Relaxed surfaces of BiKTe2 (Fd-3m)

Miller indices refer to the conventional cell with roughly a = 13.3 Å. A slab's termination, or an adsorbate's site, needn't be the most stable one. Unless it was free, the lattice is the bulk crystal's, which may come from another functional.

A (100) slab (8 Bi, 8 K and 16 Te atoms), relaxed in r2SCAN:
32
Lattice="9.4153 0 0 0 9.4153 0 0 0 25.8396" pbc="T T F"
K 7.061 2.293 7.75
K 7.061 7.122 7.75
Te 0.297 0 7.795
Te 4.411 0 7.795
Te 0.127 4.708 8.103
Te 4.581 4.708 8.103
Bi 2.354 2.248 8.218
Bi 2.354 7.167 8.218
Te 2.354 2.512 11.132
Bi 4.845 4.708 11.09
Bi 9.278 4.708 11.09
Te 2.354 6.904 11.132
K 4.751 0 11.205
K 9.372 0 11.205
Te 7.061 2.583 11.293
Te 7.061 6.832 11.293
Te 4.937 4.708 14.546
Te 9.186 4.708 14.546
K 2.354 2.397 14.634
K 2.354 7.018 14.634
Te 4.866 0 14.708
Te 9.257 0 14.708
Bi 7.061 2.491 14.749
Bi 7.061 6.924 14.749
Bi 0.106 0 17.622
Bi 4.602 0 17.622
Te 7.061 2.227 17.737
Te 7.061 7.188 17.737
Te 2.354 2.057 18.044
Te 2.354 7.359 18.044
K 0.061 4.708 18.09
K 4.647 4.708 18.09

A (210) slab (16 Bi, 16 K and 32 Te atoms), relaxed in r2SCAN:
64
Lattice="13.3152 0 0 -6.6576 14.8869 0 0 0 26.3741" pbc="T T F"
Te 7.152 1.402 7.679
K 6.512 9.05 7.828
K 3.681 1.471 7.934
Te -3.33 9.167 7.98
Te 3.034 8.788 8.063
Te 0.235 1.376 8.245
Bi -0.058 9.012 8.316
Bi 9.9 1.663 8.369
Te -0.277 11.742 9.233
K 6.68 4.428 9.282
K 3.215 11.982 9.313
Te 3.167 4.625 9.39
Te 10.162 4.313 9.538
Bi 0.231 4.011 9.63
Bi -3.398 11.561 9.649
Te 6.714 11.951 9.706
Te 0.025 7.375 10.721
Bi 3.261 7.449 10.731
K 6.713 0.029 10.814
Te 10.161 0.225 10.935
K 9.85 7.446 10.885
Bi -6.456 14.792 10.927
Te 6.378 7.523 11.027
Te -3.418 14.727 11.097
Te -0.085 2.873 12.322
K 3.384 3.037 12.43
Te 3.43 10.261 12.412
K 0.012 10.401 12.428
Bi 6.394 10.379 12.41
Te -3.456 10.544 12.416
Bi 9.903 3.028 12.497
Te 6.844 3.111 12.546
Te 6.845 13.267 13.83
K 0.013 5.977 13.941
Bi -3.412 13.347 13.879
K 3.383 13.338 13.942
Te 9.862 5.83 13.956
Bi 6.393 5.999 13.966
Te 3.429 6.115 13.961
Te -0.087 13.497 14.053
Te 9.897 1.644 15.276
Te 3.506 1.266 15.44
Bi 6.857 1.584 15.448
Te 6.379 8.848 15.351
K -3.465 8.929 15.491
K 0.056 1.462 15.563
Bi 3.259 8.927 15.644
Te 0.029 9.007 15.646
Te 6.719 4.423 16.671
Bi 9.918 4.815 16.724
Bi 0.228 12.363 16.745
Te -3.158 12.065 16.839
Te 3.166 11.752 16.98
K 3.216 4.394 17.059
Te -0.278 4.637 17.137
K 6.678 11.947 17.091
Bi -3.416 14.714 18.008
Te 6.895 0.11 18.129
Bi -0.063 7.368 18.053
Te 3.028 7.586 18.311
K 10.339 0.017 18.44
Te 9.986 7.206 18.398
K 6.509 7.323 18.549
Te 0.493 0.085 18.697

A (110) slab (12 Bi, 12 K and 24 Te atoms), relaxed in r2SCAN:
48
Lattice="9.4153 0 0 0 13.3152 0 0 0 30.0975" pbc="T T F"
Te 2.354 0.399 7.722
K 2.354 10.248 7.914
Te 2.354 6.81 8.226
Bi 2.354 3.162 8.447
K 0.027 13.281 10.21
K 4.681 13.281 10.21
Te 4.891 9.778 10.335
Te 9.232 9.778 10.335
Te 0.199 3.42 10.414
Te 4.508 3.42 10.414
Bi 0.289 6.841 10.433
Bi 4.419 6.841 10.433
Te 7.061 6.774 12.412
Te 2.354 6.537 12.571
Bi 7.061 9.851 12.556
K 7.061 3.297 12.702
K 2.354 10.004 12.7
Bi 2.354 3.092 12.781
Te 2.354 0.096 12.883
Te 7.061 13.136 12.855
Te 0.193 3.167 15.049
Te 4.515 3.167 15.049
K 4.842 6.651 15.049
K 9.281 6.651 15.049
Te 4.919 10.1 15.049
Te 9.204 10.1 15.049
Bi 4.812 13.145 15.049
Bi 9.311 13.145 15.049
Te 2.354 0.096 17.214
Te 7.061 13.136 17.243
Bi 2.354 3.092 17.316
K 7.061 3.297 17.396
K 2.354 10.004 17.398
Te 2.354 6.537 17.527
Bi 7.061 9.851 17.542
Te 7.061 6.774 17.686
Te 0.199 3.42 19.683
Te 4.508 3.42 19.683
Bi 0.289 6.841 19.665
Bi 4.419 6.841 19.665
Te 4.891 9.778 19.763
Te 9.232 9.778 19.763
K 0.027 13.281 19.888
K 4.681 13.281 19.888
Bi 2.354 3.162 21.65
Te 2.354 6.81 21.872
K 2.354 10.248 22.184
Te 2.354 0.399 22.375
